Relaxed structures from a DFT study of these cases:
- tricarbonyl(cycloheptatriene)molybdenum adsorbed on a full inhibitor layer of aniline (bound by aniline → C6H6N* + ½ H2; 2.0 per nm²) on bare W(110)
- the reaction Mo(cht)(CO)3 → C10H7MoO3* + H* (by C-H scission; Mo(cht)(CO)3 = tricarbonyl(cycloheptatriene)molybdenum) at a full inhibitor layer of aniline (bound by aniline → C6H6N* + ½ H2; 2.0 per nm²) on bare W(110)
- tricarbonyl(cycloheptatriene)molybdenum adsorbed on a full inhibitor layer of aniline (bound by aniline → C6H6N* + ½ H2; 2.0 per nm²), less one molecule per cell, on bare W(110)
- the reaction Mo(cht)(CO)3 → C10H7MoO3* + H* (by C-H scission; Mo(cht)(CO)3 = tricarbonyl(cycloheptatriene)molybdenum) at a full inhibitor layer of aniline (bound by aniline → C6H6N* + ½ H2; 2.0 per nm²), less one molecule per cell, on bare W(110)

They can include metastable forms and reference structures, such as a clean host or a free molecule. Learned potentials proposed many of the starting structures, and made any amorphous part.

A slab (C28H26MoN3O3W84), relaxed in r2SCAN+rVV10 with the first 42 atoms held:
145
Lattice="12.9382 0 0 -5.9863 11.47 0 0 0 27.5" pbc="T T F"
W 3.862 0.273 6
W 11.586 0.819 6
W 6.373 1.365 6
W 1.159 1.912 6
W 8.883 2.458 6
W 3.669 3.004 6
W -1.545 3.55 6
W 6.179 4.096 6
W 0.965 4.643 6
W 8.69 5.189 6
W 3.476 5.735 6
W -1.738 6.281 6
W 5.986 6.827 6
W 0.772 7.374 6
W 8.497 7.92 6
W 3.283 8.466 6
W -1.931 9.012 6
W 5.793 9.558 6
W 0.579 10.104 6
W -4.635 10.651 6
W 3.09 11.197 6
W 0 0 8.235
W 7.724 0.546 8.235
W 2.51 1.092 8.235
W 10.235 1.639 8.235
W 5.021 2.185 8.235
W -0.193 2.731 8.235
W 7.531 3.277 8.235
W 2.317 3.823 8.235
W 10.042 4.37 8.235
W 4.828 4.916 8.235
W -0.386 5.462 8.235
W 7.338 6.008 8.235
W 2.124 6.554 8.235
W -3.09 7.101 8.235
W 4.635 7.647 8.235
W -0.579 8.193 8.235
W 7.145 8.739 8.235
W 1.931 9.285 8.235
W -3.283 9.832 8.235
W 4.441 10.378 8.235
W -0.772 10.924 8.235
W 0.943 4.632 10.449
W -1.718 6.27 10.446
W 0.774 7.382 10.446
W 8.477 7.946 10.443
W 3.846 0.264 10.5
W 11.593 0.836 10.474
W 6.38 1.333 10.463
W 1.176 1.91 10.507
W 8.858 2.454 10.464
W 3.689 3.016 10.5
W -1.57 3.542 10.476
W 6.179 4.089 10.462
W 8.687 5.207 10.456
W 3.476 5.729 10.477
W 5.968 6.817 10.479
W 3.31 8.474 10.45
W -1.948 9.011 10.49
W 5.798 9.586 10.49
W 0.586 10.098 10.475
W -4.631 10.667 10.482
W 3.106 11.201 10.488
W 7.486 3.281 12.538
W 5.022 2.185 12.612
W -0.438 5.447 12.632
W 7.363 5.975 12.643
W 2.135 6.593 12.574
W -3.098 7.011 12.589
W 4.67 7.65 12.639
W 7.168 8.721 12.593
W 1.956 9.288 12.629
W -0.743 10.858 12.628
W 0.037 0.032 12.743
W 2.563 1.083 12.721
W 10.17 1.645 12.707
W -0.187 2.765 12.743
W 2.227 3.937 12.722
W 10.065 4.367 12.72
W -0.528 8.139 12.671
W 4.519 10.368 12.669
W 7.674 0.51 12.77
W 4.935 4.914 12.836
W -3.273 9.868 12.813
N 3.807 1.963 14.354
N 9.99 3.057 14.446
N -0.596 6.844 14.394
H 1.074 9.296 14.408
C 8.608 7.117 14.479
C 3.768 3.384 14.599
C 2.499 5.489 14.576
C 3.858 6.167 14.569
C -1.885 7.407 14.599
C -4.469 8.602 14.586
C 11.022 2.133 14.711
C -3.018 6.514 14.707
C 1.702 10.24 14.653
H -0.408 10.956 14.661
C 5.622 11.179 14.746
C 0.683 11.308 14.724
C 10.574 0.748 14.789
C 2.472 4.026 14.827
H 7.76 6.502 14.843
H 3.865 7.238 14.839
C 0.417 1.466 14.883
C -0.536 2.557 14.899
C -2.027 8.821 14.921
C 0.042 0.089 14.962
H 9.139 2.823 14.951
C 4.975 4.054 15.04
H 7.511 8.943 15.006
C -3.323 9.393 15.016
H 6.123 1.855 15.138
C 4.992 5.449 15.101
H 1.726 6.007 15.149
H 0.072 7.065 15.129
H 5.378 10.19 15.131
H 4.069 1.397 15.16
H 1.424 1.679 15.22
H 10.04 5.546 15.183
H 9.685 0.562 15.374
H 5.818 3.503 15.427
H -1.218 9.32 15.446
C 6.787 1.084 15.48
H -0.339 3.432 15.509
H -5.266 10.883 15.458
H 1.826 3.637 15.608
H 5.814 5.984 15.554
H 3.63 9.864 15.565
H -3.453 10.266 15.64
C 2.573 9.859 15.848
H 2.363 8.798 16.032
C 7.601 1.411 16.584
H 7.562 2.438 16.932
C 4.191 0.214 17.206
O 3.057 0.49 17.218
C 2.418 10.569 17.164
Mo 0.109 11.228 17.306
C 8.304 0.473 17.395
C -0.272 9.343 17.673
O -0.405 8.198 17.821
H 2.846 10.009 17.989
H 8.663 0.854 18.345
C 5.853 0.145 19.186
O 5.687 0.4 20.302

A slab (C28H26MoN3O3W84), relaxed in r2SCAN+rVV10 with the first 42 atoms held:
145
Lattice="12.9382 0 0 -5.9863 11.47 0 0 0 27.5" pbc="T T F"
W 3.862 0.273 6
W 11.586 0.819 6
W 6.373 1.365 6
W 1.159 1.912 6
W 8.883 2.458 6
W 3.669 3.004 6
W -1.545 3.55 6
W 6.179 4.096 6
W 0.965 4.643 6
W 8.69 5.189 6
W 3.476 5.735 6
W -1.738 6.281 6
W 5.986 6.827 6
W 0.772 7.374 6
W 8.497 7.92 6
W 3.283 8.466 6
W -1.931 9.012 6
W 5.793 9.558 6
W 0.579 10.104 6
W -4.635 10.651 6
W 3.09 11.197 6
W 0 0 8.235
W 7.724 0.546 8.235
W 2.51 1.092 8.235
W 10.235 1.639 8.235
W 5.021 2.185 8.235
W -0.193 2.731 8.235
W 7.531 3.277 8.235
W 2.317 3.823 8.235
W 10.042 4.37 8.235
W 4.828 4.916 8.235
W -0.386 5.462 8.235
W 7.338 6.008 8.235
W 2.124 6.554 8.235
W -3.09 7.101 8.235
W 4.635 7.647 8.235
W -0.579 8.193 8.235
W 7.145 8.739 8.235
W 1.931 9.285 8.235
W -3.283 9.832 8.235
W 4.441 10.378 8.235
W -0.772 10.924 8.235
W 6.377 1.34 10.448
W 8.87 2.475 10.44
W -1.715 6.274 10.449
W 8.48 7.947 10.45
W 3.851 0.261 10.5
W 11.591 0.831 10.478
W 1.174 1.908 10.503
W 3.69 3.008 10.509
W -1.563 3.547 10.476
W 6.182 4.081 10.467
W 0.944 4.63 10.452
W 8.691 5.214 10.456
W 3.478 5.724 10.481
W 5.965 6.815 10.485
W 0.775 7.379 10.456
W 3.299 8.485 10.471
W -1.952 8.994 10.486
W 5.793 9.583 10.495
W 0.573 10.088 10.465
W -4.638 10.665 10.477
W 3.101 11.208 10.475
W 7.511 3.271 12.532
W 7.691 0.529 12.603
W -0.431 5.451 12.638
W 7.37 5.968 12.647
W 2.141 6.585 12.582
W -3.099 7.005 12.614
W 7.15 8.721 12.595
W 1.985 9.285 12.622
W -0.728 10.864 12.601
W 0.024 0.023 12.75
W 2.559 1.052 12.709
W 10.164 1.654 12.69
W 5.042 2.131 12.69
W -0.184 2.755 12.747
W 2.23 3.93 12.715
W 10.08 4.373 12.704
W 4.674 7.641 12.662
W -0.495 8.151 12.681
W 4.463 10.38 12.706
W 4.958 4.885 12.822
W -3.272 9.863 12.8
N 3.757 1.852 14.388
N 9.966 3.082 14.444
N -0.562 6.879 14.404
C 8.652 7.138 14.528
C 3.769 3.266 14.631
C 2.605 5.44 14.575
C 3.99 6.055 14.574
C -1.844 7.461 14.609
C -4.429 8.621 14.581
C 10.957 2.121 14.723
C 5.513 11.156 14.749
C 10.485 0.744 14.793
C 2.511 3.977 14.823
C -2.97 6.569 14.757
H 4.044 7.129 14.845
C 0.347 1.416 14.893
C -0.59 2.521 14.902
H 9.09 2.865 14.912
H 7.806 6.536 14.904
C -1.985 8.897 14.874
C 12.886 0.043 14.963
C 5.023 3.876 15.004
H 7.533 8.961 14.96
C -3.299 9.443 14.996
C 5.109 5.278 15.077
H 1.845 5.994 15.138
H 0.117 7.098 15.128
H 5.23 10.17 15.126
H 4.048 1.282 15.178
H 1.356 1.619 15.232
H -2.823 5.598 15.215
H 9.567 0.544 15.333
H 5.847 3.248 15.325
H 1.345 9.267 15.25
H -1.163 9.425 15.348
H 6.958 0.101 15.439
H -0.381 3.392 15.515
H 5.963 5.766 15.525
H -5.376 10.824 15.464
H 1.818 3.614 15.576
H -3.442 10.325 15.604
C 1.775 9.75 16.133
C 1.533 11.104 16.253
H 2.763 7.933 16.616
H 3.816 9.337 16.701
C 2.8 8.979 16.923
O 3.801 0.311 17.148
H 7.558 1.528 17.251
C 7.804 0.479 17.374
C -1.241 11.19 17.483
O -0.922 7.431 17.65
C -0.493 8.487 17.835
Mo 0.357 10.254 18.104
C 2.505 9.064 18.398
C 8.226 0.093 18.656
H 2.538 8.14 18.963
C 2.477 10.232 19.135
H 8.271 0.879 19.399
C -0.492 10.388 19.879
H 2.517 10.138 20.215
O -1.021 10.497 20.898

A slab (C28H26MoN3O3W84), relaxed in r2SCAN+rVV10 with the first 42 atoms held:
145
Lattice="12.9382 0 0 -5.9863 11.47 0 0 0 27.5" pbc="T T F"
W 3.862 0.273 6
W 11.586 0.819 6
W 6.373 1.365 6
W 1.159 1.912 6
W 8.883 2.458 6
W 3.669 3.004 6
W -1.545 3.55 6
W 6.179 4.096 6
W 0.965 4.643 6
W 8.69 5.189 6
W 3.476 5.735 6
W -1.738 6.281 6
W 5.986 6.827 6
W 0.772 7.374 6
W 8.497 7.92 6
W 3.283 8.466 6
W -1.931 9.012 6
W 5.793 9.558 6
W 0.579 10.104 6
W -4.635 10.651 6
W 3.09 11.197 6
W 0 0 8.235
W 7.724 0.546 8.235
W 2.51 1.092 8.235
W 10.235 1.639 8.235
W 5.021 2.185 8.235
W -0.193 2.731 8.235
W 7.531 3.277 8.235
W 2.317 3.823 8.235
W 10.042 4.37 8.235
W 4.828 4.916 8.235
W -0.386 5.462 8.235
W 7.338 6.008 8.235
W 2.124 6.554 8.235
W -3.09 7.101 8.235
W 4.635 7.647 8.235
W -0.579 8.193 8.235
W 7.145 8.739 8.235
W 1.931 9.285 8.235
W -3.283 9.832 8.235
W 4.441 10.378 8.235
W -0.772 10.924 8.235
W 0.945 4.634 10.448
W -1.718 6.27 10.442
W 8.477 7.947 10.442
W 3.846 0.266 10.498
W 11.592 0.836 10.477
W 6.378 1.335 10.458
W 1.175 1.913 10.508
W 8.862 2.458 10.461
W 3.688 3.017 10.499
W -1.567 3.544 10.479
W 6.181 4.089 10.46
W 8.689 5.208 10.453
W 3.48 5.722 10.47
W 5.969 6.813 10.482
W 0.773 7.386 10.452
W 3.313 8.468 10.451
W -1.949 9.012 10.485
W 5.797 9.591 10.487
W 0.586 10.098 10.477
W -4.632 10.668 10.477
W 3.096 11.19 10.505
W 7.49 3.285 12.537
W 5.029 2.185 12.611
W -0.432 5.458 12.634
W 7.368 5.976 12.64
W 2.108 6.578 12.596
W -3.098 7.006 12.588
W 4.7 7.662 12.62
W 7.172 8.725 12.593
W -0.735 10.857 12.621
W 0.037 0.032 12.745
W 7.685 0.535 12.749
W 2.563 1.078 12.712
W 10.171 1.65 12.708
W -0.179 2.767 12.745
W 2.235 3.944 12.734
W 10.069 4.368 12.721
W -0.566 8.153 12.667
W 1.942 9.283 12.715
W 4.527 10.367 12.681
W 4.933 4.911 12.825
W -3.273 9.874 12.804
H 2.078 7.9 13.901
N 3.81 1.938 14.345
N 9.997 3.062 14.449
N -0.588 6.854 14.39
C 8.614 7.125 14.482
C 1.73 10.277 14.532
C 3.784 3.356 14.599
C 2.53 5.471 14.61
C 3.893 6.136 14.594
C -1.877 7.413 14.597
C -4.462 8.611 14.587
H -0.415 10.95 14.589
C 11.025 2.134 14.715
C -3.012 6.522 14.709
C 5.617 11.18 14.749
C 0.689 11.286 14.674
C 10.574 0.752 14.79
C 2.497 4.004 14.836
C 0.418 1.462 14.885
C -0.532 2.555 14.902
H 9.143 2.828 14.949
H 7.768 6.514 14.851
H 3.918 7.205 14.863
C -2.015 8.832 14.899
C 0.039 0.085 14.963
C 5.004 4.015 15.021
H 7.523 8.951 15.018
C -3.312 9.404 15.003
H 4.059 1.361 15.147
C 5.029 5.409 15.097
H 0.097 7.118 15.095
H 5.362 10.193 15.137
H 1.426 1.671 15.222
H 6.057 1.797 15.198
H -2.891 5.556 15.19
H 1.775 5.968 15.221
H 9.677 0.56 15.36
H 5.853 3.459 15.384
H -1.196 9.333 15.407
C 6.74 1.03 15.507
H -0.33 3.43 15.512
H 5.865 5.933 15.539
H 3.557 9.622 15.479
H -5.27 10.878 15.458
H 1.848 3.61 15.613
H -3.439 10.276 15.629
C 2.504 9.79 15.748
H 2.129 8.771 15.922
C 7.579 1.341 16.592
H 7.524 2.352 16.985
C 2.445 10.494 17.076
C 4.222 0.132 17.205
O 3.098 0.447 17.221
C 8.322 0.386 17.349
Mo 0.134 11.123 17.285
C -0.246 9.229 17.652
O -0.384 8.085 17.789
H 2.907 9.914 17.869
H 8.705 0.742 18.3
C 5.9 0.054 19.165
O 5.753 0.318 20.281

A slab (C22H20MoN2O3W84), relaxed in r2SCAN+rVV10 with the first 42 atoms held:
132
Lattice="12.9382 0 0 -5.9863 11.47 0 0 0 25" pbc="T T F"
W 3.862 0.273 6
W 11.586 0.819 6
W 6.373 1.365 6
W 1.159 1.912 6
W 8.883 2.458 6
W 3.669 3.004 6
W -1.545 3.55 6
W 6.179 4.096 6
W 0.965 4.643 6
W 8.69 5.189 6
W 3.476 5.735 6
W -1.738 6.281 6
W 5.986 6.827 6
W 0.772 7.374 6
W 8.497 7.92 6
W 3.283 8.466 6
W -1.931 9.012 6
W 5.793 9.558 6
W 0.579 10.104 6
W -4.635 10.651 6
W 3.09 11.197 6
W 0 0 8.235
W 7.724 0.546 8.235
W 2.51 1.092 8.235
W 10.235 1.639 8.235
W 5.021 2.185 8.235
W -0.193 2.731 8.235
W 7.531 3.277 8.235
W 2.317 3.823 8.235
W 10.042 4.37 8.235
W 4.828 4.916 8.235
W -0.386 5.462 8.235
W 7.338 6.008 8.235
W 2.124 6.554 8.235
W -3.09 7.101 8.235
W 4.635 7.647 8.235
W -0.579 8.193 8.235
W 7.145 8.739 8.235
W 1.931 9.285 8.235
W -3.283 9.832 8.235
W 4.441 10.378 8.235
W -0.772 10.924 8.235
W 8.866 2.478 10.44
W 3.862 0.276 10.507
W 11.577 0.827 10.47
W 6.362 1.332 10.46
W 1.167 1.894 10.471
W 3.687 3.014 10.477
W -1.56 3.555 10.487
W 6.174 4.076 10.456
W 0.955 4.636 10.46
W 8.696 5.218 10.454
W 3.471 5.728 10.463
W -1.727 6.29 10.478
W 5.987 6.842 10.474
W 0.778 7.357 10.474
W 8.499 7.948 10.452
W 3.289 8.457 10.479
W -1.915 9.014 10.493
W 5.783 9.575 10.492
W 0.588 10.091 10.468
W -4.652 10.635 10.469
W 3.099 11.213 10.471
W 7.694 0.601 12.604
W 2.502 1.082 12.582
W 7.468 3.271 12.551
W 2.322 3.828 12.638
W 7.399 5.98 12.572
W 1.928 9.31 12.589
W 12.933 0.003 12.732
W 10.155 1.641 12.703
W -0.187 2.709 12.702
W 10.027 4.36 12.693
W 4.927 4.941 12.676
W -0.413 5.464 12.708
W 2.135 6.533 12.734
W -3.088 7.036 12.682
W 4.645 7.653 12.68
W -0.514 8.214 12.687
W 7.181 8.683 12.719
W -3.274 9.88 12.684
W 4.472 10.371 12.674
W 5.032 2.131 12.791
W -0.765 10.939 12.836
C -1.379 6.799 14.162
N 3.486 2.78 14.253
C -4.137 8.732 14.269
N 10.013 3.116 14.438
C 3.544 4.192 14.542
H 1.744 9.481 14.618
C 0.557 11.231 14.566
H 7.527 0.311 14.677
C 11.009 2.157 14.709
C 2.291 4.924 14.732
C 0.646 9.777 14.723
C 5.551 11.177 14.736
C 5.335 0.55 14.806
C 10.532 0.781 14.802
C 4.815 4.812 14.84
O -0.776 5.775 14.75
C 4.857 6.258 14.781
C 3.612 7.02 14.797
O 7.618 8.55 14.784
C 0.375 1.43 14.9
H 5.674 1.615 14.852
C -0.539 2.548 14.88
C 2.343 6.345 14.936
Mo -2.126 8.667 14.857
C -0.013 0.056 14.957
H 3.176 2.226 15.049
H 9.162 2.941 14.963
H 1.419 4.415 15.127
H 5.276 10.194 15.124
H 1.38 1.639 15.246
H 5.745 6.733 15.188
H 3.654 8.025 15.203
H 9.636 0.603 15.387
H 5.583 4.263 15.367
H -5.32 10.799 15.38
H -0.335 3.437 15.469
H 1.545 6.781 15.513
H 3.368 0.693 15.655
C 0.075 9 15.811
C 4.351 0.306 15.939
C -3.022 7.394 16.111
H 0.592 8.085 16.062
C -1.92 10.376 16.419
C -0.945 9.379 16.688
H 4.678 0.911 16.804
O 9.346 6.633 16.754
H -2.734 10.38 17.142
H -1.107 8.708 17.526

A slab (C22H20MoN2O3W84), relaxed in r2SCAN+rVV10 with the first 42 atoms held:
132
Lattice="12.9382 0 0 -5.9863 11.47 0 0 0 25" pbc="T T F"
W 3.862 0.273 6
W 11.586 0.819 6
W 6.373 1.365 6
W 1.159 1.912 6
W 8.883 2.458 6
W 3.669 3.004 6
W -1.545 3.55 6
W 6.179 4.096 6
W 0.965 4.643 6
W 8.69 5.189 6
W 3.476 5.735 6
W -1.738 6.281 6
W 5.986 6.827 6
W 0.772 7.374 6
W 8.497 7.92 6
W 3.283 8.466 6
W -1.931 9.012 6
W 5.793 9.558 6
W 0.579 10.104 6
W -4.635 10.651 6
W 3.09 11.197 6
W 0 0 8.235
W 7.724 0.546 8.235
W 2.51 1.092 8.235
W 10.235 1.639 8.235
W 5.021 2.185 8.235
W -0.193 2.731 8.235
W 7.531 3.277 8.235
W 2.317 3.823 8.235
W 10.042 4.37 8.235
W 4.828 4.916 8.235
W -0.386 5.462 8.235
W 7.338 6.008 8.235
W 2.124 6.554 8.235
W -3.09 7.101 8.235
W 4.635 7.647 8.235
W -0.579 8.193 8.235
W 7.145 8.739 8.235
W 1.931 9.285 8.235
W -3.283 9.832 8.235
W 4.441 10.378 8.235
W -0.772 10.924 8.235
W 8.867 2.475 10.447
W 0.935 4.633 10.446
W 0.791 7.389 10.447
W 3.86 0.279 10.499
W 11.585 0.825 10.474
W 6.367 1.335 10.452
W 1.161 1.91 10.496
W 3.68 3.013 10.499
W -1.57 3.541 10.469
W 6.184 4.079 10.463
W 8.696 5.205 10.461
W 3.47 5.73 10.475
W -1.733 6.283 10.474
W 5.972 6.816 10.484
W 8.503 7.924 10.471
W 3.302 8.477 10.477
W -1.93 9.018 10.484
W 5.799 9.57 10.49
W 0.579 10.083 10.47
W -4.628 10.659 10.469
W 3.086 11.19 10.479
W 7.497 3.262 12.525
W 7.657 0.523 12.592
W -0.444 5.428 12.587
W 7.395 6.008 12.636
W 2.1 6.575 12.577
W 7.191 8.69 12.608
W 2.526 1.114 12.66
W 10.165 1.652 12.668
W 5.005 2.169 12.707
W -0.204 2.729 12.749
W 2.229 3.925 12.709
W 10.071 4.405 12.712
W -3.1 7.095 12.65
W 4.695 7.618 12.651
W -0.529 8.175 12.705
W 1.998 9.287 12.704
W -3.295 9.804 12.677
W 4.495 10.381 12.689
W -0.754 10.94 12.659
W -5.941 11.454 12.748
W 4.958 4.894 12.772
C -1.559 9.186 14.13
N 3.736 1.806 14.415
N 9.979 3.073 14.424
O -2.113 10.407 14.36
C 2.695 5.423 14.553
C 4.077 6.029 14.558
C 10.954 2.086 14.695
C 3.796 3.212 14.666
C 5.474 11.108 14.728
C 10.457 0.713 14.77
C 2.564 3.969 14.82
C 0.333 1.328 14.931
C -0.583 2.454 14.901
H 9.113 2.89 14.923
C 5.079 3.813 14.941
H 4.136 7.095 14.859
O 2.133 9.229 14.942
C 5.207 5.225 14.996
H 1.922 6.026 15.048
C 6.864 11.438 14.98
H 4.112 1.206 15.147
H 5.167 10.124 15.097
H 5.903 3.177 15.25
H 9.537 0.526 15.318
H 1.343 1.526 15.269
H -1.594 5.271 15.275
H -3.311 6.86 15.281
H 6.093 5.693 15.409
C 1.113 8.729 15.358
H -5.408 10.698 15.406
H -0.372 3.301 15.549
H 1.836 3.615 15.545
Mo -0.591 8.238 15.97
C -1.526 6.018 16.065
C -2.62 6.931 16.129
H 0.412 5.303 16.515
C -0.516 10.123 16.512
C -0.335 6.034 16.81
H -3.659 8.629 16.797
O -0.433 11.217 16.879
C -2.838 7.955 17.021
C 0.071 6.963 17.804
H 1.121 6.927 18.075
C -0.687 8.038 18.276
C -2.199 8.043 18.385
H -0.161 8.734 18.918
H -2.505 8.977 18.856
H -2.547 7.227 19.033

A slab (C22H20MoN2O3W84), relaxed in r2SCAN+rVV10 with the first 42 atoms held:
132
Lattice="12.9382 0 0 -5.9863 11.47 0 0 0 25" pbc="T T F"
W 3.862 0.273 6
W 11.586 0.819 6
W 6.373 1.365 6
W 1.159 1.912 6
W 8.883 2.458 6
W 3.669 3.004 6
W -1.545 3.55 6
W 6.179 4.096 6
W 0.965 4.643 6
W 8.69 5.189 6
W 3.476 5.735 6
W -1.738 6.281 6
W 5.986 6.827 6
W 0.772 7.374 6
W 8.497 7.92 6
W 3.283 8.466 6
W -1.931 9.012 6
W 5.793 9.558 6
W 0.579 10.104 6
W -4.635 10.651 6
W 3.09 11.197 6
W 0 0 8.235
W 7.724 0.546 8.235
W 2.51 1.092 8.235
W 10.235 1.639 8.235
W 5.021 2.185 8.235
W -0.193 2.731 8.235
W 7.531 3.277 8.235
W 2.317 3.823 8.235
W 10.042 4.37 8.235
W 4.828 4.916 8.235
W -0.386 5.462 8.235
W 7.338 6.008 8.235
W 2.124 6.554 8.235
W -3.09 7.101 8.235
W 4.635 7.647 8.235
W -0.579 8.193 8.235
W 7.145 8.739 8.235
W 1.931 9.285 8.235
W -3.283 9.832 8.235
W 4.441 10.378 8.235
W -0.772 10.924 8.235
W 6.36 1.33 10.448
W 8.87 2.478 10.435
W 3.851 0.278 10.492
W 11.577 0.821 10.472
W 1.161 1.896 10.467
W 3.686 3.014 10.47
W -1.56 3.557 10.488
W 6.176 4.076 10.454
W 0.956 4.639 10.463
W 8.699 5.217 10.451
W 3.474 5.728 10.457
W -1.727 6.29 10.482
W 5.995 6.84 10.469
W 0.788 7.369 10.489
W 8.501 7.946 10.452
W 3.303 8.455 10.481
W -1.917 9.015 10.493
W 5.791 9.571 10.488
W 0.587 10.083 10.477
W -4.654 10.637 10.465
W 3.101 11.197 10.481
W 7.478 3.275 12.544
W 7.687 0.609 12.574
W 2.501 1.098 12.583
W 2.321 3.827 12.631
W 7.403 5.981 12.567
W 10.153 1.64 12.698
W -0.192 2.708 12.699
W 10.022 4.354 12.699
W 4.925 4.929 12.671
W -0.412 5.47 12.71
W 2.135 6.537 12.744
W -3.089 7.035 12.684
W 4.665 7.619 12.655
W -0.519 8.222 12.688
W 7.178 8.686 12.719
W 1.925 9.288 12.712
W -3.287 9.889 12.677
W 4.427 10.39 12.726
W 6.941 11.462 12.728
W 5.026 2.138 12.771
W -0.802 10.968 12.796
H 3.22 9.79 14.004
N 3.505 2.732 14.245
C -1.421 6.794 14.154
C -4.122 8.763 14.28
N 10.015 3.083 14.431
C 0.555 9.662 14.433
C 0.579 11.145 14.443
C 3.552 4.146 14.531
H 7.582 0.15 14.601
C 11.027 2.135 14.691
C 2.302 4.874 14.736
O -0.809 5.774 14.743
C 5.415 0.528 14.79
C 10.569 0.744 14.798
C 4.824 4.769 14.835
C 4.869 6.213 14.77
C 3.624 6.978 14.77
O 7.633 8.562 14.785
Mo -2.089 8.701 14.848
C 5.611 11.164 14.791
C 0.406 1.452 14.88
H 5.8 1.57 14.852
C -0.531 2.55 14.878
C 2.358 6.295 14.936
C 0.04 0.073 14.958
H 9.175 2.909 14.974
H 3.237 2.168 15.05
H 1.41 1.679 15.217
H 1.439 4.365 15.15
H 5.757 6.689 15.178
H 3.657 7.982 15.179
H 5.362 10.194 15.214
H 9.673 0.562 15.384
H 5.589 4.214 15.358
H -5.247 10.834 15.378
H -0.344 3.442 15.468
H 1.597 6.72 15.568
C 0.15 8.918 15.61
H 3.485 0.668 15.75
H 0.621 7.964 15.781
C 4.486 0.275 15.963
C -2.978 7.488 16.164
C -1.745 10.334 16.436
C -0.755 9.319 16.603
H 4.862 0.867 16.817
O -3.52 6.776 16.882
H -2.485 10.33 17.234
H -0.845 8.648 17.453
